Relaxed structures from a DFT study of the reaction SnH4(g) → SnH3* + H* (dissociative adsorption) at two neighbouring rebonded atoms at a step's foot (bare Si and bare Si) on clean Si(001)-2×1 with rebonded SB steps

They can include metastable forms and reference structures, such as a clean host or a free molecule. Learned potentials proposed many of the starting structures, and made any amorphous part.

A slab (H68Si204Sn), relaxed in r2SCAN+rVV10 with the first 128 atoms held:
273
Lattice="15.3748 0 0 0 30.7495 0 0 0 25" pbc="T T F"
H 1.922 0.789 6
H 5.766 0.789 6
H 9.609 0.789 6
H 13.453 0.789 6
H 1.922 3.055 6
H 5.766 3.055 6
H 9.609 3.055 6
H 13.453 3.055 6
H 1.922 4.633 6
H 5.766 4.633 6
H 9.609 4.633 6
H 13.453 4.633 6
H 1.922 6.899 6
H 5.766 6.899 6
H 9.609 6.899 6
H 13.453 6.899 6
H 1.922 8.476 6
H 5.766 8.476 6
H 9.609 8.476 6
H 13.453 8.476 6
H 1.922 10.742 6
H 5.766 10.742 6
H 9.609 10.742 6
H 13.453 10.742 6
H 1.922 12.32 6
H 5.766 12.32 6
H 9.609 12.32 6
H 13.453 12.32 6
H 1.922 14.586 6
H 5.766 14.586 6
H 9.609 14.586 6
H 13.453 14.586 6
H 1.922 16.164 6
H 5.766 16.164 6
H 9.609 16.164 6
H 13.453 16.164 6
H 1.922 18.43 6
H 5.766 18.43 6
H 9.609 18.43 6
H 13.453 18.43 6
H 1.922 20.007 6
H 5.766 20.007 6
H 9.609 20.007 6
H 13.453 20.007 6
H 1.922 22.273 6
H 5.766 22.273 6
H 9.609 22.273 6
H 13.453 22.273 6
H 1.922 23.851 6
H 5.766 23.851 6
H 9.609 23.851 6
H 13.453 23.851 6
H 1.922 26.117 6
H 5.766 26.117 6
H 9.609 26.117 6
H 13.453 26.117 6
H 1.922 27.695 6
H 5.766 27.695 6
H 9.609 27.695 6
H 13.453 27.695 6
H 1.922 29.961 6
H 5.766 29.961 6
H 9.609 29.961 6
H 13.453 29.961 6
Si 1.922 1.922 6.968
Si 5.766 1.922 6.968
Si 9.609 1.922 6.968
Si 13.453 1.922 6.968
Si 1.922 5.766 6.968
Si 5.766 5.766 6.968
Si 9.609 5.766 6.968
Si 13.453 5.766 6.968
Si 1.922 9.609 6.968
Si 5.766 9.609 6.968
Si 9.609 9.609 6.968
Si 13.453 9.609 6.968
Si 1.922 13.453 6.968
Si 5.766 13.453 6.968
Si 9.609 13.453 6.968
Si 13.453 13.453 6.968
Si 1.922 17.297 6.968
Si 5.766 17.297 6.968
Si 9.609 17.297 6.968
Si 13.453 17.297 6.968
Si 1.922 21.14 6.968
Si 5.766 21.14 6.968
Si 9.609 21.14 6.968
Si 13.453 21.14 6.968
Si 1.922 24.984 6.968
Si 5.766 24.984 6.968
Si 9.609 24.984 6.968
Si 13.453 24.984 6.968
Si 1.922 28.828 6.968
Si 5.766 28.828 6.968
Si 9.609 28.828 6.968
Si 13.453 28.828 6.968
Si 0 1.922 8.327
Si 3.844 1.922 8.327
Si 7.687 1.922 8.327
Si 11.531 1.922 8.327
Si 0 5.766 8.327
Si 3.844 5.766 8.327
Si 7.687 5.766 8.327
Si 11.531 5.766 8.327
Si 0 9.609 8.327
Si 3.844 9.609 8.327
Si 7.687 9.609 8.327
Si 11.531 9.609 8.327
Si 0 13.453 8.327
Si 3.844 13.453 8.327
Si 7.687 13.453 8.327
Si 11.531 13.453 8.327
Si 0 17.297 8.327
Si 3.844 17.297 8.327
Si 7.687 17.297 8.327
Si 11.531 17.297 8.327
Si 0 21.14 8.327
Si 3.844 21.14 8.327
Si 7.687 21.14 8.327
Si 11.531 21.14 8.327
Si 0 24.984 8.327
Si 3.844 24.984 8.327
Si 7.687 24.984 8.327
Si 11.531 24.984 8.327
Si 0 28.828 8.327
Si 3.844 28.828 8.327
Si 7.687 28.828 8.327
Si 11.531 28.828 8.327
Si 0 3.834 9.616
Si 7.687 3.834 9.616
Si 3.844 3.854 9.616
Si 11.529 3.854 9.615
Si 0.003 11.529 9.626
Si 3.86 11.516 9.618
Si 7.656 11.523 9.604
Si 11.534 11.526 9.612
Si 0.014 26.908 9.618
Si 3.892 26.923 9.618
Si 7.703 26.906 9.618
Si 11.581 26.922 9.618
Si 3.864 15.372 9.679
Si 7.668 15.372 9.679
Si 11.55 15.376 9.671
Si 15.35 15.376 9.671
Si 3.873 19.22 9.714
Si 7.66 19.219 9.71
Si 11.563 19.218 9.717
Si 15.34 19.216 9.714
Si 3.85 23.061 9.674
Si 7.648 23.064 9.669
Si 11.536 23.06 9.676
Si 15.339 23.063 9.67
Si 0.006 7.705 9.797
Si 3.847 7.711 9.786
Si 7.687 7.704 9.797
Si 11.531 7.71 9.78
Si 3.841 30.736 9.793
Si 7.686 30.724 9.783
Si 11.528 30.737 9.792
Si 15.373 30.724 9.783
Si 1.922 3.843 10.938
Si 5.765 3.845 10.942
Si 9.609 3.841 10.94
Si 13.451 3.844 10.938
Si 1.936 11.496 10.92
Si 5.762 11.549 10.947
Si 9.587 11.461 10.858
Si 13.455 11.579 10.941
Si 1.956 26.945 10.886
Si 9.646 26.94 10.888
Si 9.615 15.346 10.972
Si 1.914 15.355 10.966
Si 1.917 19.218 11.011
Si 9.609 19.213 11.013
Si 1.904 23.079 10.963
Si 9.584 23.076 10.963
Si 5.805 26.865 10.971
Si 13.492 26.869 10.97
Si 5.765 15.386 11.089
Si 13.448 15.421 11.077
Si 5.746 23.03 11.079
Si 13.435 23.026 11.079
Si 1.931 7.736 11.238
Si 9.621 7.727 11.23
Si 13.449 7.742 11.223
Si 5.762 7.761 11.234
Si 5.77 19.225 11.179
Si 13.453 19.212 11.195
Si 1.912 30.701 11.227
Si 5.769 30.688 11.226
Si 9.6 30.701 11.227
Si 13.456 30.687 11.225
Si 1.935 13.399 12.232
Si 9.608 13.353 12.176
Si 1.925 25.049 12.203
Si 9.616 25.044 12.206
Si 13.427 13.455 12.34
Si 1.907 17.266 12.313
Si 9.618 17.261 12.324
Si 1.903 21.17 12.313
Si 9.59 21.164 12.312
Si 5.754 13.414 12.361
Si 5.737 24.986 12.362
Si 13.425 24.985 12.354
Si 1.815 2.009 12.455
Si 5.87 2.002 12.456
Si 9.5 2.008 12.46
Si 13.554 2.002 12.452
Si 2.034 5.675 12.461
Si 5.662 5.691 12.455
Si 9.719 5.673 12.46
Si 13.347 5.682 12.458
Si 5.708 9.839 12.521
Si 9.627 9.803 12.498
Si 13.429 9.826 12.515
Si 5.764 17.255 12.538
Si 1.998 28.644 12.537
Si 9.694 28.643 12.536
Si 2.038 9.781 12.583
Si 13.451 17.25 12.583
Si 5.776 21.187 12.562
Si 13.465 21.181 12.558
Si 5.661 28.627 12.55
Si 13.35 28.627 12.554
Si 3.845 2.897 13.193
Si 11.529 2.9 13.194
Si 0.002 4.783 13.188
Si 7.686 4.789 13.192
Si 7.685 27.733 13.334
Si 0.049 10.717 13.398
Si 15.369 27.735 13.352
Si 3.821 12.913 13.628
Si 7.724 12.963 13.58
Si 11.462 13.095 13.586
Si 0.03 13.161 13.577
Si 0.037 25.279 13.572
Si 7.729 25.288 13.574
Si 3.8 25.505 13.614
Si 11.495 25.496 13.615
Si 7.692 10.481 13.705
Si 11.517 10.61 13.726
Si 0.109 17.103 13.834
Si 3.748 17.123 13.799
Si 11.423 17.082 13.849
Si 7.78 17.16 13.805
Si 0.107 21.335 13.836
Si 3.743 21.317 13.8
Si 11.429 21.277 13.786
Si 7.793 21.403 13.84
Si 7.684 2.559 13.906
Si 15.37 2.556 13.9
Si 3.851 5.125 13.904
Si 11.533 5.128 13.911
Si 3.874 10.424 13.971
Si 3.813 27.994 13.981
Si 11.503 27.991 13.99
Si 2.898 14.931 14.4
Si 8.647 14.977 14.439
Si 2.866 23.495 14.406
Si 10.585 23.477 14.412
Si 2.913 19.219 14.541
Si 8.516 19.272 14.606
Si 10.745 19.199 14.718
Si 0.693 19.218 14.81
Si 0.668 15.024 15.007
Si 10.867 15 14.979
Si 0.644 23.416 15.026
H 11.525 10.084 15.121
Si 8.356 23.449 15.052
H 7.322 7.843 15.971
Sn 7.653 9.522 16.094
H 9.167 9.724 16.865
H 6.446 10.259 17.052

A slab (H68Si204Sn), relaxed in r2SCAN+rVV10 with the first 128 atoms held:
273
Lattice="15.3748 0 0 0 30.7495 0 0 0 25" pbc="T T F"
H 1.922 0.789 6
H 5.766 0.789 6
H 9.609 0.789 6
H 13.453 0.789 6
H 1.922 3.055 6
H 5.766 3.055 6
H 9.609 3.055 6
H 13.453 3.055 6
H 1.922 4.633 6
H 5.766 4.633 6
H 9.609 4.633 6
H 13.453 4.633 6
H 1.922 6.899 6
H 5.766 6.899 6
H 9.609 6.899 6
H 13.453 6.899 6
H 1.922 8.476 6
H 5.766 8.476 6
H 9.609 8.476 6
H 13.453 8.476 6
H 1.922 10.742 6
H 5.766 10.742 6
H 9.609 10.742 6
H 13.453 10.742 6
H 1.922 12.32 6
H 5.766 12.32 6
H 9.609 12.32 6
H 13.453 12.32 6
H 1.922 14.586 6
H 5.766 14.586 6
H 9.609 14.586 6
H 13.453 14.586 6
H 1.922 16.164 6
H 5.766 16.164 6
H 9.609 16.164 6
H 13.453 16.164 6
H 1.922 18.43 6
H 5.766 18.43 6
H 9.609 18.43 6
H 13.453 18.43 6
H 1.922 20.007 6
H 5.766 20.007 6
H 9.609 20.007 6
H 13.453 20.007 6
H 1.922 22.273 6
H 5.766 22.273 6
H 9.609 22.273 6
H 13.453 22.273 6
H 1.922 23.851 6
H 5.766 23.851 6
H 9.609 23.851 6
H 13.453 23.851 6
H 1.922 26.117 6
H 5.766 26.117 6
H 9.609 26.117 6
H 13.453 26.117 6
H 1.922 27.695 6
H 5.766 27.695 6
H 9.609 27.695 6
H 13.453 27.695 6
H 1.922 29.961 6
H 5.766 29.961 6
H 9.609 29.961 6
H 13.453 29.961 6
Si 1.922 1.922 6.968
Si 5.766 1.922 6.968
Si 9.609 1.922 6.968
Si 13.453 1.922 6.968
Si 1.922 5.766 6.968
Si 5.766 5.766 6.968
Si 9.609 5.766 6.968
Si 13.453 5.766 6.968
Si 1.922 9.609 6.968
Si 5.766 9.609 6.968
Si 9.609 9.609 6.968
Si 13.453 9.609 6.968
Si 1.922 13.453 6.968
Si 5.766 13.453 6.968
Si 9.609 13.453 6.968
Si 13.453 13.453 6.968
Si 1.922 17.297 6.968
Si 5.766 17.297 6.968
Si 9.609 17.297 6.968
Si 13.453 17.297 6.968
Si 1.922 21.14 6.968
Si 5.766 21.14 6.968
Si 9.609 21.14 6.968
Si 13.453 21.14 6.968
Si 1.922 24.984 6.968
Si 5.766 24.984 6.968
Si 9.609 24.984 6.968
Si 13.453 24.984 6.968
Si 1.922 28.828 6.968
Si 5.766 28.828 6.968
Si 9.609 28.828 6.968
Si 13.453 28.828 6.968
Si 0 1.922 8.327
Si 3.844 1.922 8.327
Si 7.687 1.922 8.327
Si 11.531 1.922 8.327
Si 0 5.766 8.327
Si 3.844 5.766 8.327
Si 7.687 5.766 8.327
Si 11.531 5.766 8.327
Si 0 9.609 8.327
Si 3.844 9.609 8.327
Si 7.687 9.609 8.327
Si 11.531 9.609 8.327
Si 0 13.453 8.327
Si 3.844 13.453 8.327
Si 7.687 13.453 8.327
Si 11.531 13.453 8.327
Si 0 17.297 8.327
Si 3.844 17.297 8.327
Si 7.687 17.297 8.327
Si 11.531 17.297 8.327
Si 0 21.14 8.327
Si 3.844 21.14 8.327
Si 7.687 21.14 8.327
Si 11.531 21.14 8.327
Si 0 24.984 8.327
Si 3.844 24.984 8.327
Si 7.687 24.984 8.327
Si 11.531 24.984 8.327
Si 0 28.828 8.327
Si 3.844 28.828 8.327
Si 7.687 28.828 8.327
Si 11.531 28.828 8.327
Si 7.685 3.833 9.615
Si 15.373 3.834 9.616
Si 3.843 3.854 9.615
Si 11.528 3.854 9.616
Si 0.021 11.529 9.624
Si 3.878 11.516 9.622
Si 7.678 11.526 9.611
Si 11.556 11.52 9.602
Si 0.013 26.908 9.618
Si 3.891 26.923 9.618
Si 7.701 26.907 9.618
Si 11.579 26.923 9.618
Si 3.861 15.374 9.679
Si 7.659 15.374 9.675
Si 11.541 15.375 9.674
Si 15.344 15.374 9.674
Si 3.874 19.218 9.716
Si 7.656 19.218 9.711
Si 11.559 19.218 9.717
Si 15.341 19.218 9.711
Si 3.853 23.061 9.674
Si 7.652 23.063 9.671
Si 11.542 23.061 9.673
Si 15.341 23.063 9.671
Si 0.007 7.704 9.794
Si 3.849 7.712 9.788
Si 7.681 7.703 9.795
Si 11.524 7.71 9.782
Si 3.84 30.736 9.793
Si 7.685 30.724 9.783
Si 11.527 30.736 9.793
Si 15.372 30.724 9.783
Si 1.921 3.844 10.938
Si 5.764 3.846 10.941
Si 9.606 3.838 10.939
Si 13.45 3.844 10.939
Si 1.952 11.499 10.921
Si 9.626 11.454 10.854
Si 13.471 11.577 10.932
Si 1.955 26.945 10.887
Si 9.643 26.943 10.886
Si 5.779 11.551 10.956
Si 9.6 15.341 10.971
Si 1.91 15.355 10.967
Si 1.916 19.219 11.011
Si 9.603 19.213 11.016
Si 1.907 23.08 10.964
Si 9.594 23.079 10.96
Si 5.803 26.868 10.97
Si 13.491 26.869 10.97
Si 5.758 15.396 11.09
Si 13.438 15.414 11.08
Si 5.748 23.027 11.08
Si 13.437 23.028 11.079
Si 1.929 7.736 11.236
Si 9.608 7.725 11.23
Si 13.448 7.734 11.215
Si 5.763 7.769 11.242
Si 5.768 19.219 11.184
Si 13.452 19.22 11.187
Si 1.911 30.702 11.228
Si 5.767 30.688 11.226
Si 9.598 30.7 11.228
Si 13.455 30.688 11.226
Si 9.596 13.345 12.169
Si 1.938 13.4 12.235
Si 1.926 25.05 12.204
Si 9.61 25.047 12.203
Si 13.431 13.443 12.345
Si 1.905 17.266 12.31
Si 9.595 17.253 12.323
Si 1.902 21.171 12.314
Si 9.586 21.171 12.308
Si 5.762 13.426 12.356
Si 5.733 24.986 12.357
Si 13.421 24.987 12.357
Si 1.813 2.011 12.456
Si 5.866 2.002 12.454
Si 9.497 2.005 12.46
Si 13.551 2.003 12.454
Si 2.032 5.676 12.46
Si 5.661 5.691 12.453
Si 9.713 5.67 12.458
Si 13.344 5.681 12.462
Si 5.72 9.847 12.544
Si 9.593 9.8 12.498
Si 13.43 9.819 12.492
Si 1.998 28.645 12.538
Si 9.685 28.642 12.537
Si 2.026 9.781 12.581
Si 5.775 17.254 12.557
Si 13.461 17.258 12.565
Si 5.777 21.181 12.56
Si 13.462 21.185 12.56
Si 5.66 28.627 12.553
Si 13.347 28.627 12.552
Si 3.843 2.902 13.193
Si 11.525 2.899 13.194
Si 0 4.788 13.191
Si 7.682 4.782 13.19
Si 7.679 27.731 13.347
Si 15.367 27.735 13.348
Si 0.038 10.702 13.413
Si 3.83 12.923 13.626
Si 11.472 12.992 13.576
Si 0.033 13.147 13.58
Si 7.743 13.061 13.579
Si 0.036 25.279 13.571
Si 7.721 25.279 13.572
Si 3.801 25.506 13.614
Si 11.489 25.512 13.612
Si 11.504 10.52 13.723
Si 7.684 10.565 13.717
Si 0.109 17.112 13.834
Si 3.746 17.124 13.797
Si 7.791 17.135 13.845
Si 11.434 17.151 13.82
Si 0.106 21.334 13.837
Si 3.744 21.313 13.798
Si 7.796 21.34 13.837
Si 11.428 21.334 13.794
Si 7.68 2.553 13.905
Si 15.368 2.559 13.9
Si 3.849 5.13 13.905
Si 11.528 5.129 13.911
Si 3.865 10.437 13.959
Si 3.813 27.996 13.985
Si 11.499 27.999 13.987
Si 2.9 14.934 14.403
Si 2.874 23.493 14.407
Si 10.548 23.508 14.402
Si 10.564 14.998 14.467
Si 2.907 19.218 14.543
Si 10.583 19.247 14.541
Si 0.687 19.221 14.823
Si 8.343 15.012 14.902
Si 8.365 19.239 14.856
Si 0.665 15.023 14.994
Si 0.651 23.416 15.02
Si 8.327 23.422 15.04
H 7.724 10.069 15.124
H 12.698 8.184 16.044
Sn 11.673 9.555 16.108
H 10.145 9.086 16.712
H 12.366 10.708 17.165
